Relaxed structures: P212121 Ag2SiO3(001) on Fd-3m Si(110)

2 cells of Ag2SiO3(001) on 3 of Si(110), with [010] along [1-1-2]; the film is strained by +3.4% and −4.9% in the plane and +1.2% along its normal. The learned potential PET-MAD placed the film on the substrate, for up to three pairs of terminations. DFT then relaxed up to 6 Å on each side of the interface, with the rest of the substrate held and the rest of the film rigid, and the same atoms of each slab alone.

The interface (40 Ag, 6 H, 60 O and 92 Si atoms), relaxed in r2SCAN+rVV10:
198
Lattice="3.8403 5.431 0 -7.6806 5.431 0 0 0 64" pbc="T T F"
H 0.008 2.223 7.744
H -5.749 4.58 7.744
H -1.909 4.58 7.744
H 1.932 4.58 7.744
H -3.832 7.654 7.744
H 0.008 7.654 7.744
Si 0.008 1.355 8.96
Si -5.753 5.451 8.959
Si -1.913 5.451 8.959
Si 1.927 5.451 8.959
Si -3.832 6.786 8.96
Si 0.008 6.786 8.96
Si -3.835 2.723 10.86
Si 0.006 2.723 10.86
Si -5.754 4.077 10.858
Si -1.914 4.077 10.858
Si 1.927 4.077 10.858
Si -3.835 8.154 10.86
Si 0.004 1.359 12.772
Si -5.758 5.435 12.774
Si -1.918 5.435 12.774
Si 1.922 5.435 12.774
Si -3.836 6.79 12.772
Si 0.004 6.79 12.772
Si -3.84 2.716 14.687
Si 0 2.716 14.687
Si -5.76 4.073 14.687
Si -1.92 4.073 14.687
Si 1.92 4.073 14.687
Si -3.84 8.146 14.687
Si 0 1.358 16.607
Si -5.76 5.431 16.607
Si -1.92 5.431 16.607
Si 1.92 5.431 16.607
Si -3.84 6.789 16.607
Si 0 6.789 16.607
Si -3.84 2.716 18.527
Si 0 2.716 18.527
Si -5.76 4.073 18.527
Si -1.92 4.073 18.527
Si 1.92 4.073 18.527
Si -3.84 8.146 18.527
Si 0 1.358 20.447
Si -5.76 5.431 20.447
Si -1.92 5.431 20.447
Si 1.92 5.431 20.447
Si -3.84 6.789 20.447
Si 0 6.789 20.447
Si -3.84 2.716 22.367
Si 0 2.716 22.367
Si -5.76 4.073 22.367
Si -1.92 4.073 22.367
Si 1.92 4.073 22.367
Si -3.84 8.146 22.367
Si 0 1.358 24.288
Si -5.76 5.431 24.288
Si -1.92 5.431 24.288
Si 1.92 5.431 24.288
Si -3.84 6.789 24.288
Si 0 6.789 24.288
Si -1.93 4.019 26.147
Si -5.747 4.119 26.239
Si 1.921 4.055 26.209
Si -0.023 8.138 26.192
Si -3.816 8.178 26.204
Si 0 2.683 26.264
Si -1.97 5.397 28.027
Si -0.005 6.671 28.026
Si -0.031 1.335 28.234
Si 1.914 5.356 28.159
Si -5.707 5.519 28.162
Si -3.801 6.895 28.171
Si -1.985 3.919 29.846
Si -0.051 8.014 29.906
Si -5.653 4.117 30.041
Si 1.877 4.045 30.102
Si -3.795 8.3 30.138
Si -0.053 2.721 30.198
Ag -2.871 5.984 30.781
O -5.247 5.007 31.399
O -0.307 1.967 31.658
Ag -0.498 6.747 31.914
Ag 1.666 4.915 32.269
Ag -3.231 7.967 32.513
Si -5.17 5.114 33.039
Si -1.039 2.328 33.087
O -1.224 3.946 33.174
O -5.278 6.717 33.346
O 1.416 6.985 33.339
O -3.717 4.603 33.594
O -2.455 9.653 33.725
O -1.813 6.463 33.803
Si -2.18 4.927 34.096
O 1.794 3.792 34.184
O 0.004 1.857 34.266
Si -6.078 7.66 34.431
Ag -0.045 7.624 34.909
Ag -3.969 10.292 35.076
O -1.934 4.524 35.658
Ag 0.372 4.922 35.88
O -5.542 7.191 35.893
Ag -3.343 7.656 35.948
Ag -1.648 2.422 36.568
Ag -5.465 5.058 36.593
O -1.298 8.255 36.637
O 2.457 5.585 36.687
Ag 1.019 2.701 37.512
Ag -2.821 5.417 37.512
Si 3.108 5.217 38.131
Si -0.732 7.933 38.131
O -0.469 6.31 38.275
O -4.309 9.026 38.275
O -3.203 3.278 38.42
O -7.044 5.993 38.42
O 0.034 3.819 39.049
O -3.806 6.535 39.049
O 1.95 5.657 39.227
O -1.89 8.372 39.227
Si 0.332 5.356 39.363
Si -3.509 8.072 39.363
Ag -1.831 2.729 39.978
Ag -5.671 5.444 39.978
O -0.169 5.787 40.851
O -4.01 8.502 40.851
Ag 1.454 2.632 40.963
Ag -2.386 5.348 40.963
Ag 3.548 5.229 41.577
Ag -0.293 7.944 41.577
O -0.612 2.049 41.68
O -4.452 4.764 41.68
Ag 0.883 4.874 42.556
Ag -2.958 7.589 42.556
Si -1.202 2.357 43.166
Si -5.043 5.073 43.166
O -1.463 3.979 43.312
O -5.304 6.695 43.312
O 1.267 7.015 43.457
O -2.574 9.731 43.457
O 1.873 3.752 44.089
O -1.967 6.467 44.089
O -0.044 1.919 44.263
O -3.885 4.634 44.263
Si -2.265 4.93 44.401
Si -6.105 7.645 44.401
Ag -0.105 7.564 45.012
Ag -3.945 10.279 45.012
O -1.766 4.497 45.89
O -5.606 7.212 45.89
Ag 0.449 4.944 45.992
Ag -3.392 7.659 45.992
Ag -1.645 2.34 46.614
Ag -5.486 5.056 46.614
O 2.517 5.522 46.717
O -1.324 8.238 46.717
Ag 1.019 2.701 47.585
Ag -2.821 5.417 47.585
Si 3.108 5.217 48.204
Si -0.732 7.933 48.204
O -0.469 6.31 48.347
O -4.309 9.026 48.347
O -3.203 3.278 48.492
O -7.044 5.993 48.492
O 0.034 3.819 49.121
O -3.806 6.535 49.121
O 1.95 5.657 49.3
O -1.89 8.372 49.3
Si 0.332 5.356 49.435
Si -3.509 8.072 49.435
Ag -1.831 2.729 50.05
Ag -5.671 5.444 50.05
O -0.176 5.766 50.917
O -4.016 8.481 50.917
Ag 1.587 2.655 51.205
Ag -2.253 5.371 51.205
O -0.434 2.021 51.639
O -4.274 4.736 51.639
Ag 3.536 5.129 51.6
Ag -0.304 7.844 51.6
Si -0.979 2.108 53.157
Si -4.819 4.824 53.157
O 1.478 6.75 53.363
O -2.362 9.465 53.363
O -1.103 3.659 53.696
O -4.943 6.375 53.696
Ag 1.501 4.708 53.951
Ag -2.339 7.424 53.951
O 0.193 1.457 54.107
O -3.648 4.173 54.107
Si -2.166 4.212 54.828
Si -6.006 6.927 54.828
O 2.076 3.005 55.217
O -1.764 5.721 55.217
Ag 0.049 6.933 55.399
Ag -3.791 9.649 55.399
O -2.389 3.156 56.069
O -6.229 5.871 56.069
Ag -0.994 1.362 56.236
Ag -4.834 4.078 56.236

The strained slab of P212121 Ag2SiO3(001) alone (40 Ag, 60 O and 20 Si atoms), relaxed in r2SCAN+rVV10:
120
Lattice="3.8403 5.431 0 -7.6806 5.431 0 0 0 38.4" pbc="T T F"
Ag -5.631 7.095 6.553
O -3.997 5.65 7.041
O 0.365 2.896 7.062
Ag -1.801 5.92 7.249
Ag 1.466 4.725 7.551
O -1.723 1.363 7.933
Si -0.593 2.451 8.293
O -6.097 4.749 8.544
Si -4.653 5.469 8.517
O -1.325 3.835 8.822
Ag 0.386 6.745 9.128
O -4.788 7.024 9.073
Ag -2.19 8.187 9.143
O 0.286 1.87 9.572
O -3.669 4.673 9.575
O -1.56 6.269 9.8
O 1.883 3.935 9.871
Si -2.088 4.736 9.956
Si -5.881 7.78 10.039
Ag -3.81 10.352 10.316
O -1.784 4.264 11.463
O -5.537 7.188 11.521
Ag 0.47 4.961 11.571
Ag -3.368 7.791 11.769
Ag -1.68 2.197 12.032
Ag -5.428 5.028 12.076
O 2.571 5.533 12.26
O -1.305 8.288 12.28
Ag 1.032 2.701 13.14
Ag -2.809 5.417 13.14
Si 3.121 5.217 13.759
Si -0.72 7.932 13.759
O -0.456 6.31 13.902
O -4.296 9.026 13.902
O -3.191 3.278 14.047
O -7.031 5.993 14.047
O 0.047 3.819 14.676
O -3.793 6.535 14.676
O 1.963 5.657 14.855
O -1.878 8.372 14.855
Si 0.344 5.356 14.99
Si -3.496 8.072 14.99
Ag -1.818 2.729 15.605
Ag -5.658 5.444 15.605
O -0.157 5.787 16.479
O -3.997 8.502 16.479
Ag 1.467 2.632 16.591
Ag -2.374 5.348 16.591
Ag 3.561 5.229 17.204
Ag -0.28 7.944 17.204
O -0.599 2.049 17.308
O -4.439 4.764 17.308
Ag 0.895 4.874 18.183
Ag -2.945 7.589 18.183
Si -1.19 2.357 18.794
Si -5.03 5.073 18.794
O -1.451 3.979 18.939
O -5.291 6.695 18.939
O 1.279 7.015 19.084
O -2.561 9.731 19.084
O 1.886 3.752 19.717
O -1.954 6.467 19.717
O -0.032 1.919 19.891
O -3.872 4.634 19.891
Si -2.252 4.93 20.029
Si -6.093 7.645 20.029
Ag -0.092 7.564 20.64
Ag -3.933 10.279 20.64
O -1.753 4.497 21.517
O -5.593 7.212 21.517
Ag 0.461 4.944 21.619
Ag -3.379 7.659 21.619
Ag -1.633 2.34 22.242
Ag -5.473 5.056 22.242
O 2.529 5.522 22.345
O -1.311 8.238 22.345
Ag 1.032 2.701 23.212
Ag -2.809 5.417 23.212
Si 3.121 5.217 23.831
Si -0.72 7.932 23.831
O -0.456 6.31 23.975
O -4.296 9.026 23.975
O -3.191 3.278 24.12
O -7.031 5.993 24.12
O 0.047 3.819 24.749
O -3.793 6.535 24.749
O 1.963 5.657 24.928
O -1.878 8.372 24.928
Si 0.344 5.356 25.063
Si -3.496 8.072 25.063
Ag -1.818 2.729 25.678
Ag -5.658 5.444 25.678
O -0.163 5.766 26.545
O -4.003 8.481 26.545
Ag 1.6 2.655 26.833
Ag -2.241 5.371 26.833
Ag 3.549 5.129 27.228
Ag -0.292 7.844 27.228
O -0.422 2.021 27.266
O -4.262 4.736 27.266
Si -0.966 2.108 28.785
Si -4.806 4.824 28.785
O 1.491 6.75 28.991
O -2.349 9.465 28.991
O -1.09 3.659 29.323
O -4.93 6.375 29.323
Ag 1.514 4.708 29.579
Ag -2.326 7.424 29.579
O 0.205 1.457 29.735
O -3.635 4.173 29.735
Si -2.153 4.212 30.455
Si -5.994 6.927 30.455
O 2.089 3.005 30.844
O -1.751 5.721 30.844
Ag 0.062 6.933 31.027
Ag -3.778 9.649 31.027
O -2.376 3.156 31.697
O -6.217 5.871 31.697
Ag -0.981 1.362 31.864
Ag -4.822 4.078 31.864
